Relaxed structures: P-42m AgIn5Se8(001) on Fm-3m MgO(100)

2 cells of AgIn5Se8(001) on 8 of MgO(100), with [100] along [011]; the film is strained by +1.9% and +1.9% in the plane and −2.2% along its normal. The learned potential PET-MAD placed the film on the substrate, for up to three pairs of terminations. DFT then relaxed up to 6 Å on each side of the interface, with the rest of the substrate held and the rest of the film rigid, and the same atoms of each slab alone.

The interface (4 Ag, 20 In, 72 Mg, 72 O and 32 Se atoms), relaxed in r2SCAN+rVV10:
200
Lattice="5.9181 0 0 0 11.8363 0 0 0 53.76" pbc="T T F"
O 1.477 1.479 6.745
O 4.436 1.479 6.745
O 1.477 4.438 6.745
O 4.436 4.438 6.745
O 1.477 7.397 6.745
O 4.436 7.397 6.745
O 1.477 10.357 6.745
O 4.436 10.357 6.745
Mg 2.956 0 6.761
Mg 5.915 0 6.761
Mg 2.956 2.959 6.761
Mg 5.915 2.959 6.761
Mg 2.956 5.918 6.761
Mg 5.915 5.918 6.761
Mg 2.956 8.877 6.761
Mg 5.915 8.877 6.761
Mg 1.477 1.479 8.849
Mg 4.436 1.479 8.849
Mg 1.477 4.439 8.849
Mg 4.436 4.439 8.849
Mg 1.477 7.397 8.849
Mg 4.436 7.397 8.849
Mg 1.477 10.357 8.849
Mg 4.436 10.357 8.849
O 2.956 0 8.868
O 5.915 0 8.868
O 2.956 2.959 8.868
O 5.915 2.959 8.868
O 2.956 5.918 8.868
O 5.915 5.918 8.868
O 2.956 8.877 8.868
O 5.915 8.877 8.868
Mg 2.957 0 10.943
Mg 5.916 0 10.943
Mg 2.957 2.959 10.943
Mg 5.916 2.959 10.943
Mg 2.957 5.918 10.943
Mg 5.916 5.918 10.943
Mg 2.957 8.877 10.943
Mg 5.916 8.877 10.943
O 1.478 1.479 10.961
O 4.437 1.479 10.961
O 1.478 4.438 10.961
O 4.437 4.438 10.961
O 1.478 7.397 10.961
O 4.437 7.397 10.961
O 1.478 10.356 10.961
O 4.437 10.356 10.961
O 0 0 13.043
O 2.959 0 13.043
Mg 1.48 1.48 13.043
Mg 4.439 1.48 13.043
O 0 2.959 13.043
O 2.959 2.959 13.043
Mg 1.48 4.439 13.043
Mg 4.439 4.439 13.043
O 0 5.918 13.043
O 2.959 5.918 13.043
Mg 1.48 7.398 13.043
Mg 4.439 7.398 13.043
O 0 8.877 13.043
O 2.959 8.877 13.043
Mg 1.48 10.357 13.043
Mg 4.439 10.357 13.043
Mg 0 0 15.136
Mg 2.959 0 15.136
O 1.48 1.48 15.136
O 4.439 1.48 15.136
Mg 0 2.959 15.136
Mg 2.959 2.959 15.136
O 1.48 4.439 15.136
O 4.439 4.439 15.136
Mg 0 5.918 15.136
Mg 2.959 5.918 15.136
O 1.48 7.398 15.136
O 4.439 7.398 15.136
Mg 0 8.877 15.136
Mg 2.959 8.877 15.136
O 1.48 10.357 15.136
O 4.439 10.357 15.136
O 0 0 17.228
O 2.959 0 17.228
Mg 1.48 1.48 17.228
Mg 4.439 1.48 17.228
O 0 2.959 17.228
O 2.959 2.959 17.228
Mg 1.48 4.439 17.228
Mg 4.439 4.439 17.228
O 0 5.918 17.228
O 2.959 5.918 17.228
Mg 1.48 7.398 17.228
Mg 4.439 7.398 17.228
O 0 8.877 17.228
O 2.959 8.877 17.228
Mg 1.48 10.357 17.228
Mg 4.439 10.357 17.228
Mg 0 0.002 19.326
Mg 2.959 0.002 19.325
O 1.48 1.477 19.33
O 4.439 1.477 19.33
Mg -0.001 2.962 19.327
Mg 2.96 2.961 19.329
O 1.48 4.439 19.329
O 4.439 4.439 19.327
Mg 0 5.916 19.329
Mg 2.96 5.916 19.327
O 1.48 7.401 19.331
O 4.439 7.4 19.33
Mg 0 8.876 19.325
Mg 2.96 8.876 19.326
O 1.48 10.357 19.332
O 4.439 10.357 19.328
Mg 1.479 1.491 21.427
Mg 4.439 1.488 21.433
O 0 2.958 21.422
O 2.959 2.957 21.425
Mg 1.48 4.439 21.437
Mg 4.439 4.439 21.434
O 0 5.92 21.425
O 2.96 5.92 21.422
Mg 1.481 7.386 21.427
Mg 4.439 7.39 21.433
O 2.965 8.885 21.434
O 5.914 8.885 21.431
Mg 1.48 10.357 21.43
Mg 4.439 10.357 21.417
O 2.965 11.829 21.431
O 5.913 11.829 21.434
Mg 0.021 0.028 23.52
Mg 2.936 0.033 23.494
O 1.478 1.486 23.52
Mg 2.961 2.968 23.549
Mg 5.917 2.97 23.516
O 4.439 4.439 23.519
Mg 2.962 5.908 23.516
Mg 5.917 5.91 23.549
O 1.483 7.392 23.52
Mg 0.025 8.845 23.494
Mg 2.94 8.85 23.521
O 4.44 1.471 23.558
O 1.48 4.439 23.555
O 4.439 7.408 23.558
O 1.48 10.357 23.561
O 4.439 10.357 23.609
Ag 4.448 10.364 25.965
Se 2.984 2.985 26.543
Se 0.004 5.916 26.541
Se 0.257 0.253 26.62
Se 2.722 8.638 26.621
In 1.489 4.447 27.995
In 4.428 1.558 28.051
In 4.469 7.332 28.051
In 1.488 10.363 28.104
Se 5.83 3.106 29.708
Se 3.069 5.786 29.709
Se 5.77 9 29.701
Se 3.125 11.727 29.698
In 1.488 1.485 30.983
In 1.488 7.404 30.983
Se 3.105 3.102 32.249
Se 3.105 9.021 32.249
Se 5.79 5.788 32.25
Se 5.79 11.707 32.25
In 4.447 1.488 33.901
In 1.488 4.444 33.901
In 4.447 7.406 33.901
In 1.488 10.362 33.901
Se 2.827 0.149 35.383
Se 0.149 2.824 35.384
Se 2.827 6.067 35.383
Se 0.149 8.742 35.384
Ag 4.446 4.446 36.711
Ag 4.446 10.364 36.711
Se 0.15 0.149 38.034
Se 2.826 2.823 38.034
Se 0.15 6.068 38.034
Se 2.826 8.741 38.034
In 4.447 1.486 39.519
In 1.488 4.445 39.516
In 4.447 7.404 39.519
In 1.488 10.364 39.516
Se 5.802 3.092 41.17
Se 3.092 5.798 41.168
Se 5.802 9.01 41.17
Se 3.092 11.716 41.168
In 1.488 1.485 42.454
In 1.488 7.404 42.454
Se 3.119 3.073 43.749
Se 3.061 9.031 43.728
Se 5.829 11.698 43.727
Se 5.774 5.823 43.753
In 4.424 1.374 45.395
In 1.491 4.449 45.353
In 4.474 7.526 45.398
In 1.486 10.364 45.451
Se 2.958 0.002 46.918
Se 0.255 2.711 46.864
Se 2.723 6.189 46.863
Se 0.008 8.904 46.928
Ag 4.445 4.449 47.049

The strained slab of P-42m AgIn5Se8(001) alone (4 Ag, 20 In and 32 Se atoms), relaxed in r2SCAN+rVV10:
56
Lattice="5.9181 0 0 0 11.8363 0 0 0 34.56" pbc="T T F"
Ag 4.446 10.367 6.944
Se 0.256 0.266 7.139
Se 2.966 2.981 7.069
Se 0.011 5.912 7.067
Se 2.724 8.627 7.135
In 1.487 4.448 8.543
In 4.424 1.609 8.602
In 4.477 7.29 8.601
In 1.487 10.363 8.647
Se 5.777 8.987 10.245
Se 3.122 11.743 10.244
Se 5.836 3.114 10.271
Se 3.062 5.783 10.267
In 1.49 1.488 11.551
In 1.49 7.406 11.551
Se 3.107 3.105 12.817
Se 5.792 5.791 12.818
Se 3.107 9.023 12.817
Se 5.792 11.709 12.818
In 4.449 1.49 14.468
In 1.49 4.446 14.469
In 4.449 7.408 14.468
In 1.49 10.364 14.469
Se 2.829 0.151 15.95
Se 2.829 6.069 15.95
Se 0.151 2.827 15.952
Se 0.151 8.745 15.952
Ag 4.448 4.448 17.279
Ag 4.448 10.366 17.279
Se 0.152 0.152 18.602
Se 2.828 2.825 18.602
Se 0.152 6.07 18.602
Se 2.828 8.744 18.602
In 4.449 1.488 20.087
In 1.49 4.448 20.084
In 4.449 7.407 20.087
In 1.49 10.366 20.084
Se 5.804 3.095 21.738
Se 3.094 5.8 21.736
Se 5.804 9.013 21.738
Se 3.094 11.718 21.736
In 1.49 1.488 23.021
In 1.49 7.406 23.021
Se 3.121 3.075 24.317
Se 5.776 5.825 24.321
Se 3.063 9.034 24.296
Se 5.831 11.7 24.294
In 1.493 4.451 25.921
In 4.426 1.377 25.963
In 4.476 7.528 25.966
In 1.488 10.366 26.018
Se 0.257 2.713 27.432
Se 2.725 6.191 27.43
Se 2.96 0.004 27.486
Se 0.01 8.906 27.496
Ag 4.447 4.451 27.616
